Relaxed surfaces of BiYS3 (Pnma)

Miller indices refer to the conventional cell with roughly a = 7.5 Å, b = 10.0 Å, c = 6.8 Å. A slab's termination, or an adsorbate's site, needn't be the most stable one. Unless it was free, the lattice is the bulk crystal's, which may come from another functional.

A (121) slab (12 Bi, 36 S and 12 Y atoms), relaxed in r2SCAN+rVV10 with the first 20 atoms held:
60
Lattice="10.0469 0 0 -0.9834 14.1007 0 0 0 25.2623" pbc="T T F"
S 6.25 10.228 11.175
S 3.288 7.537 11.294
S 2.227 0.383 11.398
S 7.45 2.722 11.628
S 0.243 5.316 11.604
Bi 0.337 1.923 12.422
Bi 5.205 1.802 12.543
Y 2.758 5.238 12.631
Y 7.781 5.238 12.631
Y 2.266 12.288 12.631
Y 7.289 12.288 12.631
S 4.775 13.316 12.559
Bi 0.31 8.675 12.719
S -0.243 11.261 12.703
Bi 5.178 8.553 12.84
S 8.112 7.754 13.635
S 5.272 5.16 13.658
S 3.288 10.093 13.865
S 2.227 2.939 13.968
S 9.312 0.249 14.087
S 0.421 13.896 7.599
S 6.906 4.296 7.891
S 2.042 6.26 8.032
S 4.965 8.332 7.955
S 7.418 11.338 7.976
S 5.301 0.773 8.907
S 0.229 2.883 8.94
Bi -0.143 5.488 9.033
Bi 4.989 5.655 9.025
Y 2.657 1.579 9.106
Y 7.656 2.117 9.065
Y 2.558 8.671 9.086
Y 7.245 8.937 9.118
Bi -0.553 12.313 9.243
Bi 5.077 12.471 9.718
S -0.142 8.727 9.957
S 2.708 11.272 10.081
S 7.711 13.877 10.458
S 3.73 3.667 10.595
S 6.759 6.716 10.652
S 8.803 3.76 14.611
S 1.785 6.81 14.668
S 6.868 10.7 14.804
S 1.824 13.305 15.182
S 5.657 1.749 15.305
Bi -0.545 12.106 15.544
Bi 5.085 12.264 16.019
Y 8.317 1.54 16.144
Y 2.957 1.805 16.176
Bi 0.526 4.821 16.237
Bi 5.658 4.989 16.229
Y 7.907 8.359 16.197
Y 2.858 8.898 16.156
S 5.287 7.593 16.323
S 0.214 9.703 16.355
S 3.474 4.216 17.231
S 0.55 2.144 17.307
S 7.161 13.239 17.286
S 8.656 6.18 17.372
S 4.111 10.681 17.663

A (121) slab with H added as an adsorbate (12 Bi, 1 H, 36 S and 12 Y atoms, net moment 1 μB), relaxed in r2SCAN+rVV10 with the first 34 atoms held:
61
Lattice="10.0469 0 0 -0.9834 14.1007 0 0 0 25.2623" pbc="T T F"
S 0.421 13.896 6.349
S 6.906 4.296 6.641
S 4.965 8.332 6.705
S 7.418 11.338 6.726
S 2.042 6.26 6.782
S 5.301 0.773 7.657
S 0.229 2.883 7.69
Y 7.656 2.117 7.815
Bi -0.143 5.488 7.783
Bi 4.989 5.655 7.775
Y 2.558 8.671 7.836
Y 2.657 1.579 7.856
Y 7.245 8.937 7.868
Bi -0.553 12.313 7.993
Bi 5.077 12.471 8.468
S -0.142 8.727 8.707
S 2.708 11.272 8.831
S 7.711 13.877 9.208
S 3.73 3.667 9.345
S 6.759 6.716 9.402
S 6.25 10.228 9.925
S 3.288 7.537 10.044
S 2.227 0.383 10.148
S 7.45 2.722 10.378
S 0.243 5.316 10.354
Bi 0.337 1.923 11.172
Bi 5.205 1.802 11.293
S 4.775 13.316 11.309
Y 2.758 5.238 11.381
Y 7.781 5.238 11.381
Y 2.266 12.288 11.381
Y 7.289 12.288 11.381
Bi 0.31 8.675 11.469
S -0.243 11.261 11.453
Bi 5.258 8.45 11.567
S 5.266 5.211 12.392
S 8.136 7.732 12.418
S 3.253 10.053 12.55
S 2.279 2.915 12.647
S 9.423 0.167 12.84
S 8.819 3.811 13.393
S 1.728 6.709 13.458
S 6.766 10.741 13.622
S 5.677 1.783 14.002
S 1.941 13.33 14.001
Bi 5.052 12.411 14.64
Y 2.762 8.781 14.748
Y 8.342 1.532 14.801
Y 2.978 1.858 14.901
Y 7.93 8.467 14.925
Bi -0.33 12.327 14.871
Bi 5.659 5.079 14.981
Bi 0.462 4.844 15.09
S 5.274 7.696 15.093
S 0.265 9.749 15.193
S 0.561 2.092 16.031
S 3.487 4.262 15.977
S 8.583 6.258 16.14
S 6.81 13.408 16.147
S 3.932 10.726 16.44
H 2.839 11.517 16.481

A (121) slab with H added as an adsorbate (12 Bi, 1 H, 36 S and 12 Y atoms, net moment 1 μB), relaxed in r2SCAN+rVV10 with the first 34 atoms held:
61
Lattice="10.0469 0 0 -0.9834 14.1007 0 0 0 25.2623" pbc="T T F"
S 0.421 13.896 6.349
S 6.906 4.296 6.641
S 4.965 8.332 6.705
S 7.418 11.338 6.726
S 2.042 6.26 6.782
S 5.301 0.773 7.657
S 0.229 2.883 7.69
Y 7.656 2.117 7.815
Bi -0.143 5.488 7.783
Bi 4.989 5.655 7.775
Y 2.558 8.671 7.836
Y 2.657 1.579 7.856
Y 7.245 8.937 7.868
Bi -0.553 12.313 7.993
Bi 5.077 12.471 8.468
S -0.142 8.727 8.707
S 2.708 11.272 8.831
S 7.711 13.877 9.208
S 3.73 3.667 9.345
S 6.759 6.716 9.402
S 6.25 10.228 9.925
S 3.288 7.537 10.044
S 2.227 0.383 10.148
S 7.45 2.722 10.378
S 0.243 5.316 10.354
Bi 0.337 1.923 11.172
Bi 5.205 1.802 11.293
S 4.775 13.316 11.309
Y 2.758 5.238 11.381
Y 7.781 5.238 11.381
Y 2.266 12.288 11.381
Y 7.289 12.288 11.381
Bi 0.31 8.675 11.469
S -0.243 11.261 11.453
Bi 5.252 8.509 11.615
S 5.264 5.098 12.381
S 8.14 7.709 12.422
S 3.226 10.049 12.559
S 2.223 2.939 12.715
S 9.451 0.162 12.823
S 8.842 3.84 13.487
S 1.739 6.751 13.513
S 6.72 10.701 13.535
S 5.693 1.789 13.986
S 1.935 13.343 13.958
Y 8.239 1.447 14.722
Bi 4.953 12.266 14.744
Y 3.133 1.819 14.84
Y 7.83 8.568 14.883
Y 2.825 8.968 14.899
Bi -0.3 12.317 14.941
Bi 5.676 5.051 14.967
S 5.244 7.62 15.027
Bi 0.468 5.099 15.076
S 0.217 9.745 15.094
S 3.532 4.188 16
S 0.59 1.871 16.068
S 6.878 13.377 16.117
S 8.633 6.415 16.155
S 4.003 10.714 16.448
H 0.55 1.11 17.177

A (121) slab (12 Bi, 36 S and 12 Y atoms), relaxed in r2SCAN+rVV10 with the first 34 atoms held:
60
Lattice="10.0469 0 0 -0.9834 14.1007 0 0 0 25.2623" pbc="T T F"
S 0.421 13.896 6.349
S 6.906 4.296 6.641
S 4.965 8.332 6.705
S 7.418 11.338 6.726
S 2.042 6.26 6.782
S 5.301 0.773 7.657
S 0.229 2.883 7.69
Y 7.656 2.117 7.815
Bi -0.143 5.488 7.783
Bi 4.989 5.655 7.775
Y 2.558 8.671 7.836
Y 2.657 1.579 7.856
Y 7.245 8.937 7.868
Bi -0.553 12.313 7.993
Bi 5.077 12.471 8.468
S -0.142 8.727 8.707
S 2.708 11.272 8.831
S 7.711 13.877 9.208
S 3.73 3.667 9.345
S 6.759 6.716 9.402
S 6.25 10.228 9.925
S 3.288 7.537 10.044
S 2.227 0.383 10.148
S 7.45 2.722 10.378
S 0.243 5.316 10.354
Bi 0.337 1.923 11.172
Bi 5.205 1.802 11.293
S 4.775 13.316 11.309
Y 2.758 5.238 11.381
Y 7.781 5.238 11.381
Y 2.266 12.288 11.381
Y 7.289 12.288 11.381
Bi 0.31 8.675 11.469
S -0.243 11.261 11.453
Bi 5.258 8.427 11.56
S 5.27 5.056 12.334
S 8.162 7.712 12.407
S 3.368 10.114 12.565
S 2.271 2.909 12.652
S 9.345 0.192 12.806
S 8.834 3.736 13.338
S 1.796 6.794 13.412
S 6.926 10.681 13.557
S 1.847 13.288 13.932
S 5.681 1.748 14.057
Bi -0.544 12.079 14.301
Bi 5.099 12.219 14.744
Y 2.893 8.909 14.832
Y 8.342 1.498 14.86
Y 2.971 1.785 14.887
Bi 5.667 4.938 14.923
S 5.307 7.556 14.944
Bi 0.532 4.806 14.987
Y 7.923 8.34 14.96
S 0.238 9.668 15.071
S 3.485 4.202 15.949
S 0.567 2.127 16.024
S 7.179 13.208 16.02
S 8.64 6.139 16.116
S 4.168 10.629 16.4

A (121) slab (12 Bi, 36 S and 12 Y atoms), relaxed in HSE06+D4 with the first 34 atoms held:
60
Lattice="10.0469 0 0 -0.9834 14.1007 0 0 0 25.2623" pbc="T T F"
S 0.421 13.896 6.349
S 6.906 4.296 6.641
S 4.965 8.332 6.705
S 7.418 11.338 6.726
S 2.042 6.26 6.782
S 5.301 0.773 7.657
S 0.229 2.883 7.69
Y 7.656 2.117 7.815
Bi -0.143 5.488 7.783
Bi 4.989 5.655 7.775
Y 2.558 8.671 7.836
Y 2.657 1.579 7.856
Y 7.245 8.937 7.868
Bi -0.553 12.313 7.993
Bi 5.077 12.471 8.468
S -0.142 8.727 8.707
S 2.708 11.272 8.831
S 7.711 13.877 9.208
S 3.73 3.667 9.345
S 6.759 6.716 9.402
S 6.25 10.228 9.925
S 3.288 7.537 10.044
S 2.227 0.383 10.148
S 7.45 2.722 10.378
S 0.243 5.316 10.354
Bi 0.337 1.923 11.172
Bi 5.205 1.802 11.293
S 4.775 13.316 11.309
Y 2.758 5.238 11.381
Y 7.781 5.238 11.381
Y 2.266 12.288 11.381
Y 7.289 12.288 11.381
Bi 0.31 8.675 11.469
S -0.243 11.261 11.453
Bi 5.25 8.441 11.518
S 5.271 4.994 12.289
S 8.146 7.732 12.326
S 3.357 10.094 12.512
S 2.269 2.905 12.625
S 9.371 0.174 12.78
S 8.845 3.694 13.282
S 1.776 6.766 13.38
S 6.919 10.672 13.521
S 1.852 13.268 13.906
S 5.671 1.743 14.019
Bi -0.493 12.054 14.207
Bi 5.094 12.193 14.689
Y 8.329 1.467 14.808
Y 2.96 1.783 14.844
S 5.312 7.524 14.826
Y 2.912 8.872 14.756
Bi 0.52 4.783 14.908
Bi 5.649 4.915 14.851
Y 7.909 8.331 14.863
S 0.249 9.614 14.871
S 0.558 2.107 15.948
S 3.467 4.199 15.861
S 8.625 6.128 15.988
S 7.109 13.211 15.961
S 4.149 10.592 16.324

A (121) slab with H added as an adsorbate (12 Bi, 1 H, 36 S and 12 Y atoms, net moment 1 μB), relaxed in HSE06+D4 with the first 34 atoms held:
61
Lattice="10.0469 0 0 -0.9834 14.1007 0 0 0 25.2623" pbc="T T F"
S 0.421 13.896 6.349
S 6.906 4.296 6.641
S 4.965 8.332 6.705
S 7.418 11.338 6.726
S 2.042 6.26 6.782
S 5.301 0.773 7.657
S 0.229 2.883 7.69
Y 7.656 2.117 7.815
Bi -0.143 5.488 7.783
Bi 4.989 5.655 7.775
Y 2.558 8.671 7.836
Y 2.657 1.579 7.856
Y 7.245 8.937 7.868
Bi -0.553 12.313 7.993
Bi 5.077 12.471 8.468
S -0.142 8.727 8.707
S 2.708 11.272 8.831
S 7.711 13.877 9.208
S 3.73 3.667 9.345
S 6.759 6.716 9.402
S 6.25 10.228 9.925
S 3.288 7.537 10.044
S 2.227 0.383 10.148
S 7.45 2.722 10.378
S 0.243 5.316 10.354
Bi 0.337 1.923 11.172
Bi 5.205 1.802 11.293
S 4.775 13.316 11.309
Y 2.758 5.238 11.381
Y 7.781 5.238 11.381
Y 2.266 12.288 11.381
Y 7.289 12.288 11.381
Bi 0.31 8.675 11.469
S -0.243 11.261 11.453
Bi 5.254 8.449 11.523
S 5.267 5.181 12.349
S 8.13 7.744 12.352
S 3.273 10.048 12.507
S 2.279 2.911 12.618
S 9.435 0.16 12.809
S 8.832 3.774 13.337
S 1.726 6.697 13.422
S 6.772 10.727 13.589
S 5.674 1.791 13.968
S 1.944 13.316 13.976
Bi 5.051 12.377 14.572
Y 8.336 1.509 14.748
Y 2.778 8.763 14.68
Bi -0.316 12.296 14.799
Y 2.973 1.846 14.853
Bi 5.64 5.058 14.911
Y 7.929 8.444 14.851
Bi 0.458 4.821 15.013
S 5.281 7.67 14.989
S 0.269 9.716 15.031
S 3.47 4.259 15.89
S 0.555 2.081 15.951
S 8.583 6.235 16.035
S 6.791 13.387 16.068
S 3.93 10.706 16.364
H 2.839 11.498 16.376
